Relaxed structures from a DFT study of the CsCl-type RuAl(110) / about 10 Å of melt-quenched Ti2ON / CsCl-type RuAl(110) junction

They can include metastable forms and reference structures, such as a clean host or a free molecule. Learned potentials proposed many of the starting structures, and made any amorphous part.

The stack (Al60N17O17Ru60Ti34), relaxed in r2SCAN under constraints:
188
Lattice="8.9491 0 0 2.983 8.4373 0 0 0 43" pbc="T T F"
Al 1.492 0 6.5
Al 4.475 0 6.5
Al 7.458 0 6.5
Ru 2.983 2.109 6.5
Ru 5.966 2.109 6.5
Ru 8.949 2.109 6.5
Al 1.492 4.219 6.5
Al 4.475 4.219 6.5
Al 7.458 4.219 6.5
Ru 2.983 6.328 6.5
Ru 5.966 6.328 6.5
Ru 8.949 6.328 6.5
Ru 0 0 8.609
Ru 2.983 0 8.609
Ru 5.966 0 8.609
Al 1.492 2.109 8.609
Al 4.475 2.109 8.609
Al 7.458 2.109 8.609
Ru 2.983 4.219 8.609
Ru 5.966 4.219 8.609
Ru 8.949 4.219 8.609
Al 4.475 6.328 8.609
Al 7.458 6.328 8.609
Al 10.441 6.328 8.609
Al 4.484 4.217 10.649
Al 7.458 4.216 10.65
Al 4.474 -0.001 10.715
Al 7.461 0 10.729
Ru 2.982 2.103 10.727
Ru 5.968 2.093 10.725
Ru 8.947 2.097 10.73
Al 10.433 4.218 10.654
Ru 2.978 6.335 10.721
Ru 5.966 6.331 10.725
Ru 8.949 6.337 10.723
Al 4.464 8.436 10.716
Ru 2.994 4.23 12.711
Ru 5.974 4.21 12.729
Ru 8.934 4.202 12.735
Ru 5.957 8.434 12.841
Ru 5.954 0.01 12.864
Ru 8.946 -0.001 12.885
Al 1.492 2.08 12.869
Al 4.459 2.098 12.868
Al 7.462 2.082 12.895
Al 7.476 6.341 12.858
Al 4.471 6.355 12.854
Al 10.421 6.351 12.859
Al 1.515 4.194 14.586
Al 7.456 4.192 14.691
Al 4.489 4.288 14.655
Al 4.443 0.065 14.841
Al 4.469 8.422 14.885
Al 10.417 8.43 14.86
Ru 2.931 6.298 15.141
Ru 6.021 6.302 15.106
Ru 2.94 2.198 15.207
Ru 5.922 2.233 15.163
Ru 8.928 6.194 15.239
Ru 8.97 2.175 15.292
Ti 10.078 4.219 17.149
Ti 4.596 6.335 17.105
N 5.848 2.624 17.203
Ti 4.066 3.37 17.174
N 2.853 5.245 17.213
Ti 7.358 1.452 17.309
N 8.807 5.737 17.331
Ti 7.425 7.229 17.324
N 9.008 2.54 17.367
Ti 10.543 6.959 17.386
Ti 1.805 1.153 17.55
Ti 6.946 4.459 17.51
O 9.14 8.379 17.637
N 5.386 7.796 18.15
O 3.435 2.058 18.507
N 5.075 4.828 18.489
Ti 5.179 1.125 18.834
O 10.262 4.194 19.257
N 6.98 1.809 19.364
Ti 8.729 2.818 19.366
Ti 3.193 5.21 19.379
Ti 9.104 5.815 19.446
O 1.268 1.492 19.485
Ti 6.015 6.344 19.477
N 10.863 6.907 19.464
O 7.747 7.485 19.514
N 7.48 4.558 19.63
Ti 3.654 8.014 19.696
Ti 5.636 3.645 20.099
Ti 2.957 2.233 20.44
O 5.243 7.71 20.948
N 3.823 4.019 21.026
Ti 6.88 1.192 21.195
Ti 7.325 8.161 21.351
O 9.441 5.537 21.496
Ti 10.826 7.095 21.484
N 8.73 0.488 21.58
Ti 7.486 4.647 21.709
O 1.441 2.559 21.792
Ti 4.757 5.843 21.853
O 6.502 2.884 22.048
Ti 2.116 4.393 22.067
N 9.132 8.051 22.101
O 3.526 1.267 22.259
Ti 1.582 0.589 22.393
N 6.772 6.369 22.449
Ti 8.689 2.386 22.712
Ti 4.562 2.984 22.721
O 3.015 6.192 22.836
Ti 8.612 6.44 23.27
N 8.534 4.286 23.545
O 2.745 3.724 23.743
O 5.331 4.629 23.718
O 4.719 8.063 24.144
O 7.692 1.724 24.311
Ti 6.089 6.427 24.535
O 7.655 7.782 24.469
N 4.998 2.149 24.609
O 10.067 6.337 24.616
Ti 6.865 3.591 24.803
Ti 2.992 6.773 24.83
Ti 3.44 0.794 24.99
Ti 9.936 4.395 24.987
Ti 6.192 0.528 25.082
Ti 0.368 0.973 25.123
Ti 4.009 3.848 25.162
N 7.118 5.377 25.844
N 4.203 5.686 25.924
Ru 8.564 4.507 27.067
Ru 5.665 4.567 27.112
Ru 8.633 0.315 27.203
Ru 2.736 0.451 27.189
Ru 2.744 4.62 27.163
Ru 5.724 0.372 27.325
Al 1.245 2.504 27.311
Al 10.122 6.666 27.327
Al 7.195 6.798 27.284
Al 7.185 2.411 27.417
Al 4.232 6.855 27.441
Al 4.228 2.428 27.476
Al 1.214 0.416 29.426
Ru 8.689 2.515 29.376
Ru 2.682 2.558 29.395
Ru 5.703 2.555 29.425
Al 4.205 4.642 29.429
Al 7.185 4.62 29.412
Al 10.135 4.624 29.374
Ru 2.7 6.707 29.42
Ru 5.718 6.726 29.381
Ru 8.661 6.707 29.37
Al 4.176 0.429 29.465
Al 7.199 0.403 29.475
Ru 2.697 0.403 31.523
Ru 5.687 0.408 31.521
Ru 8.682 0.392 31.531
Al 1.208 2.51 31.522
Al 4.19 2.513 31.524
Al 7.196 2.504 31.524
Ru 2.697 4.626 31.521
Ru 5.693 4.625 31.528
Ru 8.673 4.62 31.52
Al 4.207 6.725 31.518
Al 7.19 6.734 31.522
Al 10.148 6.733 31.52
Al 1.215 0.402 33.621
Al 4.198 0.402 33.621
Al 7.181 0.402 33.621
Ru 2.707 2.512 33.621
Ru 5.69 2.512 33.621
Ru 8.673 2.512 33.621
Al 4.198 4.621 33.621
Al 7.181 4.621 33.621
Al 10.165 4.621 33.621
Ru 2.707 6.73 33.621
Ru 5.69 6.73 33.621
Ru 8.673 6.73 33.621
Ru 2.707 0.402 35.731
Ru 5.69 0.402 35.731
Ru 8.673 0.402 35.731
Al 1.215 2.512 35.731
Al 4.198 2.512 35.731
Al 7.181 2.512 35.731
Ru 2.707 4.621 35.731
Ru 5.69 4.621 35.731
Ru 8.673 4.621 35.731
Al 4.198 6.73 35.731
Al 7.181 6.73 35.731
Al 10.165 6.73 35.731

The stack (Al60N17O17Ru60Ti34), relaxed in r2SCAN under constraints:
188
Lattice="8.9491 0 0 2.983 8.4373 0 0 0 43" pbc="T T F"
Al 1.492 0 6.5
Al 4.475 0 6.5
Al 7.458 0 6.5
Ru 2.983 2.109 6.5
Ru 5.966 2.109 6.5
Ru 8.949 2.109 6.5
Al 1.492 4.219 6.5
Al 4.475 4.219 6.5
Al 7.458 4.219 6.5
Ru 2.983 6.328 6.5
Ru 5.966 6.328 6.5
Ru 8.949 6.328 6.5
Ru 0 0 8.609
Ru 2.983 0 8.609
Ru 5.966 0 8.609
Al 1.492 2.109 8.609
Al 4.475 2.109 8.609
Al 7.458 2.109 8.609
Ru 2.983 4.219 8.609
Ru 5.966 4.219 8.609
Ru 8.949 4.219 8.609
Al 4.475 6.328 8.609
Al 7.458 6.328 8.609
Al 10.441 6.328 8.609
Al 1.489 0.001 10.726
Ru 3.007 2.11 10.702
Ru 5.957 2.106 10.719
Ru 8.943 2.101 10.708
Al 4.494 4.229 10.681
Al 7.454 4.216 10.697
Al 10.423 4.213 10.676
Ru 2.982 6.327 10.711
Ru 5.971 6.341 10.721
Ru 8.942 6.324 10.71
Al 7.46 8.435 10.717
Al 10.434 8.435 10.718
Al 1.536 2.075 12.746
Ru 2.974 4.211 12.746
Ru 5.943 0 12.849
Al 7.426 2.1 12.832
Ru 5.964 4.217 12.8
Ru 8.944 4.202 12.809
Al 4.487 6.341 12.831
Al 10.399 6.33 12.808
Ru 11.911 8.417 12.845
Ru 2.994 0.02 12.867
Al 4.475 2.104 12.878
Al 7.461 6.33 12.852
Al 1.538 4.101 14.732
Al 4.429 4.249 14.742
Al 7.462 4.207 14.825
Al 4.454 0.009 14.94
Al 7.42 0.048 14.918
Ru 9.068 2.056 14.907
Al 4.487 8.349 14.888
Ru 2.899 6.341 14.987
Ru 5.962 2.16 15.11
Ru 5.973 6.288 15.12
Ru 8.971 6.364 15.07
Ru 2.964 2.066 15.485
N 10.352 5.33 16.169
Ti 8.012 2.169 16.869
Ti 4.803 3.278 17.267
Ti 4.872 6.199 17.324
Ti 11.033 6.757 17.315
Ti 5.797 0.286 17.44
Ti 7.68 5.646 17.377
N 7.636 0.301 17.533
Ti 1.649 3.835 17.517
Ti 2.26 0.982 17.563
N 8.467 3.947 17.577
O 4.035 7.846 17.832
N 3.372 5.006 17.918
O 5.991 4.696 17.985
O 9.009 6.801 18.155
N 5.392 1.916 18.321
N 0.901 2.025 18.487
O 6.246 6.89 18.818
Ti 8.86 0.334 19.16
O 3.209 1.036 19.291
Ti 8.55 3.444 19.511
O 10.259 4.415 19.487
O 11.286 6.883 19.697
O 7.656 1.631 19.797
Ti 3.172 4.872 19.921
Ti 6.067 5.277 19.893
Ti 4.639 2.273 20.071
Ti 9.27 6.223 20.066
O 8.598 8.258 20.323
Ti 1.85 2.051 20.419
Ti 6.796 8.006 20.439
O 6.867 3.736 20.63
O 0.942 0.259 20.936
N 7.443 6.205 21.172
N 3.184 3.252 21.312
O 4.475 5.78 21.317
Ti 7.301 2 21.568
N 9.169 2.862 21.637
Ti 2.771 7.122 21.77
O 5.408 2.131 21.861
N 10.098 5.836 22.018
O 7.539 0.192 22.07
Ti 8.162 4.654 22.167
Ti 8.711 7.53 22.313
N 6.769 8.209 22.476
Ti 3.586 1.63 22.727
Ti 1.73 3.684 22.698
Ti 4.695 3.953 22.673
Ti 5.94 6.448 22.663
Ti 0.5 1.049 22.831
N 6.522 4.594 23.447
N 3.112 7.446 23.761
O 3.199 4.712 23.874
N 1.983 2.049 24.004
O 9.131 4.457 23.97
Ti 10.388 6.075 24.044
O 8.006 1.896 24.111
N 4.844 2.359 24.247
N 9.075 7.437 24.393
N 5.762 6.861 24.638
Ti 6.559 3.13 24.807
Ti 7.468 5.864 24.889
Ti 2.241 0.288 25.131
Ti 4.023 6.118 25.063
Ti 8.083 0.163 25.202
Ti 5.197 0.541 25.204
Ti 9.481 2.984 25.201
Ti 3.344 3.188 25.21
Ru 7.003 4.518 26.957
Ru 0.817 0.274 27.127
Ru 9.985 4.429 27.117
Ru 3.845 0.35 27.183
Ru 3.946 4.558 27.183
Ru 6.775 0.397 27.25
Al 2.349 6.629 27.327
Al 5.355 2.49 27.445
Al 5.456 6.635 27.411
Al 8.421 6.649 27.444
Al 2.34 2.347 27.528
Al 8.311 2.407 27.521
Al 2.372 0.293 29.445
Al 8.357 0.308 29.443
Al 2.401 4.528 29.402
Al 5.4 4.546 29.406
Al 8.387 4.538 29.372
Ru 3.878 6.641 29.409
Ru 6.881 6.634 29.438
Ru 9.872 6.652 29.436
Al 5.354 0.309 29.462
Ru 0.888 2.409 29.486
Ru 3.89 2.42 29.477
Ru 6.852 2.44 29.493
Ru 3.886 4.535 31.54
Ru 6.877 4.537 31.536
Ru 9.851 4.545 31.534
Ru 0.903 0.313 31.557
Ru 3.877 0.31 31.559
Ru 6.868 0.315 31.555
Al 2.392 2.43 31.575
Al 5.369 2.427 31.586
Al 8.361 2.426 31.585
Al 2.406 6.643 31.556
Al 5.368 6.636 31.55
Al 8.363 6.647 31.559
Al 2.394 0.315 33.655
Al 5.377 0.315 33.655
Al 8.36 0.315 33.655
Ru 0.903 2.424 33.655
Ru 3.886 2.424 33.655
Ru 6.869 2.424 33.655
Al 2.394 4.533 33.655
Al 5.377 4.533 33.655
Al 8.36 4.533 33.655
Ru 3.886 6.642 33.655
Ru 6.869 6.642 33.655
Ru 9.852 6.642 33.655
Ru 0.903 0.315 35.765
Ru 3.886 0.315 35.765
Ru 6.869 0.315 35.765
Al 2.394 2.424 35.765
Al 5.377 2.424 35.765
Al 8.36 2.424 35.765
Ru 3.886 4.533 35.765
Ru 6.869 4.533 35.765
Ru 9.852 4.533 35.765
Al 2.394 6.642 35.765
Al 5.377 6.642 35.765
Al 8.36 6.642 35.765

The stack (Al60N17O17Ru60Ti34), relaxed in r2SCAN under constraints:
188
Lattice="8.9491 0 0 2.983 8.4373 0 0 0 43" pbc="T T F"
Al 1.492 0 6.5
Al 4.475 0 6.5
Al 7.458 0 6.5
Ru 2.983 2.109 6.5
Ru 5.966 2.109 6.5
Ru 8.949 2.109 6.5
Al 1.492 4.219 6.5
Al 4.475 4.219 6.5
Al 7.458 4.219 6.5
Ru 2.983 6.328 6.5
Ru 5.966 6.328 6.5
Ru 8.949 6.328 6.5
Ru 0 0 8.609
Ru 2.983 0 8.609
Ru 5.966 0 8.609
Al 1.492 2.109 8.609
Al 4.475 2.109 8.609
Al 7.458 2.109 8.609
Ru 2.983 4.219 8.609
Ru 5.966 4.219 8.609
Ru 8.949 4.219 8.609
Al 4.475 6.328 8.609
Al 7.458 6.328 8.609
Al 10.441 6.328 8.609
Al 1.49 -0.001 10.712
Al 7.452 0.002 10.723
Ru 2.989 2.094 10.718
Ru 5.968 2.112 10.714
Ru 8.929 2.117 10.7
Al 1.513 4.212 10.658
Al 4.46 4.218 10.691
Al 7.452 4.228 10.688
Ru 2.98 6.335 10.726
Ru 5.964 6.332 10.713
Ru 8.955 6.333 10.726
Al 7.472 8.435 10.706
Al 1.438 2.085 12.744
Al 4.479 2.105 12.837
Al 7.46 2.106 12.842
Ru 2.941 4.222 12.807
Ru 5.949 4.21 12.768
Ru 9.016 4.259 12.758
Ru 2.996 8.436 12.846
Ru 5.997 8.397 12.823
Ru 5.96 0.017 12.851
Al 4.484 6.309 12.859
Al 7.462 6.321 12.851
Al 10.46 6.37 12.889
Al 7.528 4.205 14.622
Al 7.481 0.054 14.837
Al 4.403 4.175 14.777
Al 4.553 8.259 14.816
Ru 2.81 2.057 14.894
Al 10.43 4.262 14.931
Al 7.425 8.418 14.916
Ru 5.933 2.194 15.121
Ru 8.96 6.413 15.131
Ru 8.956 2.155 15.175
Ru 6.031 6.12 15.224
Ru 3.023 6.282 15.186
Ti 3.676 2.091 16.954
Ti 0.634 0.972 17.078
N 5.814 2.452 17.185
Ti 7.318 3.821 17.227
N 6.135 5.395 17.164
Ti 10.459 6.547 17.191
O 4.24 0.169 17.364
Ti 6.253 0.616 17.355
Ti 4.216 5.742 17.469
Ti 7.633 6.603 17.493
O 11.014 8.42 17.495
O 3.731 3.821 17.919
N 8.96 5.103 17.878
N 2.004 1.841 18.317
Ti 1.644 3.894 18.292
O 4.461 7.507 18.273
O 9.16 7.598 18.771
Ti 2.999 0.162 18.877
N 2.408 5.831 19.017
Ti 5.196 2.886 19.09
O 6.946 3.775 19.334
O 6.903 6.739 19.504
Ti 9.343 5.894 19.766
Ti 3.246 7.447 19.983
N 8.46 1.065 20.112
N 4.576 1.266 20.096
N 9.981 3.852 20.207
Ti 6.625 0.464 20.318
Ti 1.282 1.766 20.27
N 4.664 4.063 20.568
Ti 6.159 5.304 20.561
O 5.075 8.342 20.622
Ti 8.075 3.141 20.76
Ti 2.887 4.772 20.849
Ti 7.071 8.079 21.218
O 8.922 7.281 21.575
Ti 4.519 2.403 21.83
N 3.393 6.435 21.787
O 6.58 1.968 22.006
N 6.281 6.382 22.225
O 1.145 1.288 22.354
O 8.713 3.838 22.512
Ti 4.705 7.696 22.517
N 2.965 3.6 22.577
Ti 8.061 5.773 22.663
N 3.979 0.678 22.86
Ti 6.064 0.353 23.207
Ti 1.211 2.753 23.316
Ti 3.665 5.202 23.471
Ti 7.159 3.158 23.716
N 5.723 1.985 24.549
O 4.203 7.803 24.504
O 10.134 7.852 24.484
O 8.151 5.149 24.599
N 8.636 2.217 24.677
N 5.182 4.894 24.651
Ti 4.039 0.992 24.804
O 2.408 2.134 24.815
O 2.367 5.29 24.877
Ti 8.608 6.874 25.468
Ti 5.346 6.67 25.602
Ti 7.21 1.122 25.702
N 6.927 7.691 25.671
Ti 0.966 1.034 25.754
Ti 11.423 7.102 25.806
Ti 5.49 3.469 25.898
Ti 2.567 3.685 26.007
Ti 8.459 3.749 26.039
Ru 4.054 7.588 27.763
Ru 7.012 7.57 27.767
Ru 10.017 7.585 27.762
Ru 4.027 3.364 27.911
Ru 7.026 3.374 27.92
Ru 10.04 3.38 27.906
Al 2.558 1.248 28.138
Al 5.532 1.241 28.078
Al 8.525 1.259 28.137
Al 2.563 5.501 28.213
Al 5.539 5.474 28.17
Al 8.527 5.543 28.167
Ru 4.056 1.235 30.125
Ru 7.032 1.25 30.14
Al 5.548 7.585 30.092
Al 8.515 7.589 30.092
Al 11.505 7.589 30.094
Ru 1.06 1.248 30.156
Al 2.559 3.356 30.173
Al 5.541 3.362 30.176
Al 8.519 3.374 30.16
Ru 4.053 5.478 30.168
Ru 7.031 5.484 30.153
Ru 10.012 5.481 30.167
Ru 4.05 7.581 32.242
Ru 10.013 7.582 32.243
Al 2.563 1.251 32.259
Al 5.54 1.253 32.258
Al 8.517 1.25 32.266
Ru 4.048 3.357 32.261
Ru 7.034 3.363 32.263
Ru 10.013 3.36 32.263
Al 2.558 5.473 32.278
Al 5.545 5.471 32.274
Al 8.517 5.473 32.273
Ru 7.031 7.584 32.252
Ru 1.065 1.254 34.358
Ru 4.048 1.254 34.358
Ru 7.031 1.254 34.358
Al 2.557 3.363 34.358
Al 5.54 3.363 34.358
Al 8.523 3.363 34.358
Ru 4.048 5.473 34.358
Ru 7.031 5.473 34.358
Ru 10.014 5.473 34.358
Al 5.54 7.582 34.358
Al 8.523 7.582 34.358
Al 11.506 7.582 34.358
Al 2.557 1.254 36.468
Al 5.54 1.254 36.468
Al 8.523 1.254 36.468
Ru 4.048 3.363 36.468
Ru 7.031 3.363 36.468
Ru 10.014 3.363 36.468
Al 2.557 5.473 36.468
Al 5.54 5.473 36.468
Al 8.523 5.473 36.468
Ru 4.048 7.582 36.468
Ru 7.031 7.582 36.468
Ru 10.014 7.582 36.468

One of the parted halves (Al30N5O3Ru30Ti8), relaxed in r2SCAN with the first 24 atoms held:
76
Lattice="8.9491 0 0 2.983 8.4373 0 0 0 43" pbc="T T F"
Al 1.492 0 6.5
Al 4.475 0 6.5
Al 7.458 0 6.5
Ru 2.983 2.109 6.5
Ru 5.966 2.109 6.5
Ru 8.949 2.109 6.5
Al 1.492 4.219 6.5
Al 4.475 4.219 6.5
Al 7.458 4.219 6.5
Ru 2.983 6.328 6.5
Ru 5.966 6.328 6.5
Ru 8.949 6.328 6.5
Ru 0 0 8.609
Ru 2.983 0 8.609
Ru 5.966 0 8.609
Al 1.492 2.109 8.609
Al 4.475 2.109 8.609
Al 7.458 2.109 8.609
Ru 2.983 4.219 8.609
Ru 5.966 4.219 8.609
Ru 8.949 4.219 8.609
Al 4.475 6.328 8.609
Al 7.458 6.328 8.609
Al 10.441 6.328 8.609
Al 1.489 0.005 10.723
Ru 3.006 2.109 10.708
Ru 5.953 2.102 10.724
Ru 8.942 2.105 10.706
Al 1.492 4.214 10.67
Al 4.494 4.228 10.678
Al 7.432 4.216 10.683
Ru 2.988 6.331 10.719
Ru 5.965 6.344 10.724
Ru 8.945 6.323 10.71
Al 7.458 8.435 10.722
Al 10.435 8.436 10.716
Al 1.524 2.086 12.755
Al 7.435 2.093 12.818
Ru 2.999 4.219 12.753
Ru 5.954 4.216 12.815
Ru 8.924 4.208 12.757
Al 7.444 6.339 12.838
Al 10.415 6.329 12.816
Ru 11.916 8.413 12.841
Ru 2.982 0.037 12.864
Al 4.479 2.109 12.893
Al 4.501 6.349 12.872
Ru 8.935 8.434 12.854
Al 1.485 4.131 14.632
Al 7.453 4.203 14.778
Al 4.459 4.265 14.799
Al 4.477 0.05 14.897
Al 7.45 0.012 14.923
Ru 9.027 2.061 14.924
Al 4.454 8.38 14.9
Ru 2.918 6.319 15.046
Ru 8.943 6.344 15.06
Ru 6.018 6.353 15.102
Ru 6.018 2.148 15.184
Ru 2.967 2.157 15.385
N 10.307 5.333 16.121
Ti 8.128 1.975 16.991
Ti 5.047 2.858 17.242
Ti 2.96 0.62 17.316
Ti 1.902 3.895 17.262
Ti 7.928 5.114 17.449
Ti 4.785 5.999 17.379
Ti 10.904 6.682 17.418
Ti 8.802 8.376 17.423
N 7.628 0.23 17.676
N 8.963 3.594 17.812
O 6.052 4.596 17.881
N 4.56 1.229 18.119
N 3.09 5.241 18.077
O 4.965 7.656 18.091
O 8.87 6.588 18.16

One of the parted halves (Al30N12O14Ru30Ti26), relaxed in r2SCAN with the first 24 atoms held:
112
Lattice="8.9491 0 0 2.983 8.4373 0 0 0 43" pbc="T T F"
Al 2.394 0.315 33.655
Al 5.377 0.315 33.655
Al 8.36 0.315 33.655
Ru 0.903 2.424 33.655
Ru 3.886 2.424 33.655
Ru 6.869 2.424 33.655
Al 2.394 4.533 33.655
Al 5.377 4.533 33.655
Al 8.36 4.533 33.655
Ru 3.886 6.642 33.655
Ru 6.869 6.642 33.655
Ru 9.852 6.642 33.655
Ru 0.903 0.315 35.765
Ru 3.886 0.315 35.765
Ru 6.869 0.315 35.765
Al 2.394 2.424 35.765
Al 5.377 2.424 35.765
Al 8.36 2.424 35.765
Ru 3.886 4.533 35.765
Ru 6.869 4.533 35.765
Ru 9.852 4.533 35.765
Al 2.394 6.642 35.765
Al 5.377 6.642 35.765
Al 8.36 6.642 35.765
N 1.295 1.423 18.897
O 5.893 6.568 18.895
O 3.954 1.055 19.249
O 10.174 4.369 19.313
O 7.82 1.203 19.447
Ti 9.101 2.787 19.441
Ti 3.141 8.394 19.396
O 6.62 3.365 19.566
O 2.565 6.549 19.74
Ti 7.1 7.636 19.835
Ti 4.875 2.538 19.924
O 8.989 7.751 19.874
Ti 5.935 5.097 20.015
Ti 9.566 5.997 20.152
Ti 3.132 4.593 20.25
Ti 2.419 1.259 20.452
N 7.562 5.893 20.969
O 0.936 0.028 21.151
Ti 7.252 1.941 21.154
N 3.228 2.922 21.361
O 4.46 5.648 21.426
N 9.062 2.757 21.546
O 5.466 2.016 21.713
N 6.673 8.265 21.675
Ti 2.789 6.945 21.903
O 7.488 0.208 22
N 10.045 5.752 22.048
Ti 8.719 7.539 22.074
Ti 8.115 4.544 22.316
Ti 5.995 6.497 22.454
Ti 1.714 3.504 22.636
Ti 4.911 3.831 22.579
Ti 3.717 1.455 22.807
Ti 9.297 1.004 22.876
N 6.554 4.715 23.553
O 3.251 4.632 23.788
N 2.03 1.95 23.941
N 2.833 7.417 23.855
O 9.245 4.298 23.959
Ti 10.158 6.089 24.043
O 8.03 1.899 24.222
N 4.969 2.36 24.187
N 8.76 7.362 24.25
N 5.56 7.009 24.363
Ti 6.622 3.191 24.857
Ti 7.195 6.103 24.92
Ti 3.948 6.104 24.971
Ti 3.419 3.17 25.144
Ti 2.298 0.327 25.179
Ti 5.249 0.542 25.178
Ti 9.596 2.889 25.227
Ti 8.179 0.221 25.326
Ru 6.955 4.561 27.014
Ru 9.977 4.421 27.118
Ru 3.94 4.548 27.113
Ru 0.824 0.29 27.186
Ru 3.864 0.315 27.167
Ru 6.781 0.362 27.27
Al 5.365 2.476 27.441
Al 2.361 6.612 27.36
Al 5.419 6.643 27.425
Al 8.423 6.626 27.433
Al 2.379 2.351 27.505
Al 8.292 2.426 27.519
Al 2.405 4.522 29.388
Al 5.393 4.547 29.386
Al 8.384 4.535 29.371
Ru 3.879 6.644 29.421
Ru 6.883 6.634 29.443
Ru 9.871 6.647 29.448
Al 2.388 0.299 29.45
Al 5.349 0.304 29.469
Al 8.354 0.313 29.455
Ru 0.896 2.411 29.471
Ru 3.895 2.419 29.469
Ru 6.848 2.437 29.489
Ru 3.886 4.534 31.534
Ru 6.874 4.532 31.533
Ru 9.853 4.543 31.533
Ru 0.905 0.313 31.557
Ru 3.878 0.31 31.563
Ru 6.866 0.314 31.557
Al 2.391 2.429 31.57
Al 5.368 2.425 31.585
Al 8.366 2.425 31.578
Al 2.406 6.642 31.564
Al 5.372 6.635 31.554
Al 8.359 6.641 31.564

One of the parted halves (Al30N14O12Ru30Ti26), relaxed in r2SCAN with the first 24 atoms held:
112
Lattice="8.9491 0 0 2.983 8.4373 0 0 0 43" pbc="T T F"
Al 1.492 0 6.5
Al 4.475 0 6.5
Al 7.458 0 6.5
Ru 2.983 2.109 6.5
Ru 5.966 2.109 6.5
Ru 8.949 2.109 6.5
Al 1.492 4.219 6.5
Al 4.475 4.219 6.5
Al 7.458 4.219 6.5
Ru 2.983 6.328 6.5
Ru 5.966 6.328 6.5
Ru 8.949 6.328 6.5
Ru 0 0 8.609
Ru 2.983 0 8.609
Ru 5.966 0 8.609
Al 1.492 2.109 8.609
Al 4.475 2.109 8.609
Al 7.458 2.109 8.609
Ru 2.983 4.219 8.609
Ru 5.966 4.219 8.609
Ru 8.949 4.219 8.609
Al 4.475 6.328 8.609
Al 7.458 6.328 8.609
Al 10.441 6.328 8.609
Al 4.485 4.22 10.648
Al 1.484 0.001 10.718
Al 4.477 0 10.717
Al 7.459 0.002 10.727
Ru 2.985 2.106 10.728
Ru 5.966 2.094 10.732
Ru 8.947 2.097 10.728
Al 7.455 4.217 10.652
Al 10.437 4.22 10.656
Ru 2.979 6.337 10.719
Ru 5.966 6.333 10.723
Ru 8.953 6.34 10.721
Ru 3.007 4.217 12.719
Ru 5.963 4.21 12.739
Ru 8.936 4.195 12.729
Ru 2.981 0.008 12.845
Al 7.486 6.341 12.834
Al 4.47 6.358 12.842
Ru 5.96 0.016 12.881
Ru 8.937 0.005 12.88
Al 1.489 2.078 12.866
Al 4.471 2.1 12.889
Al 7.453 2.086 12.893
Al 10.422 6.345 12.852
Al 1.519 4.182 14.574
Al 7.45 4.177 14.661
Al 4.495 4.281 14.693
Al 4.457 0.084 14.849
Al 7.436 -0.001 14.88
Al 4.455 8.426 14.865
Ru 2.936 6.303 15.096
Ru 6.049 6.332 15.052
Ru 2.924 2.174 15.228
Ru 8.939 6.16 15.225
Ru 8.958 2.194 15.343
Ru 5.931 2.269 15.322
Ti 4.643 6.331 17.022
Ti 10.164 4.122 17.137
N 2.918 5.188 17.128
Ti 4.101 3.239 17.229
N 8.889 5.68 17.292
Ti 7.514 7.211 17.291
Ti 7.455 1.358 17.408
N 9.134 2.404 17.445
N 5.942 2.575 17.434
Ti 7.061 4.444 17.35
Ti 10.593 6.887 17.362
Ti 1.861 1.084 17.481
O 9.184 8.316 17.696
N 5.436 7.74 18.146
N 5.193 4.907 18.327
O 3.503 1.756 18.451
Ti 5.325 1.027 19.003
Ti 3.347 5.144 19.247
O 1.485 4.055 19.271
Ti 8.75 2.778 19.43
Ti 9.174 5.661 19.433
Ti 6.137 6.341 19.403
N 10.912 6.754 19.422
N 7.545 4.473 19.497
N 7.099 1.691 19.571
Ti 3.668 7.855 19.605
Ti 5.753 3.568 19.681
O 7.822 7.49 19.667
O 1.317 1.487 19.817
Ti 2.996 2.652 20.163
N 4.031 4.146 20.934
O 5.294 7.692 20.948
N 8.777 0.064 21.381
O 9.285 5.5 21.372
Ti 10.785 6.882 21.437
Ti 7.35 8.09 21.499
Ti 7.177 1.186 21.551
Ti 7.348 4.525 21.59
Ti 1.376 1.087 21.714
Ti 4.833 5.895 21.705
O 3.504 1.387 21.807
O 1.576 3.013 22.106
Ti 4.882 2.851 22.288
N 9.223 7.966 22.288
N 6.882 6.288 22.498
O 3.072 6.045 22.681
O 6.858 2.842 22.754
Ti 8.816 3.151 23.082
Ti 8.707 6.169 23.118
Ti 2.413 4.347 23.178
O 3.9 3.467 23.77
N 9.676 4.645 24.013
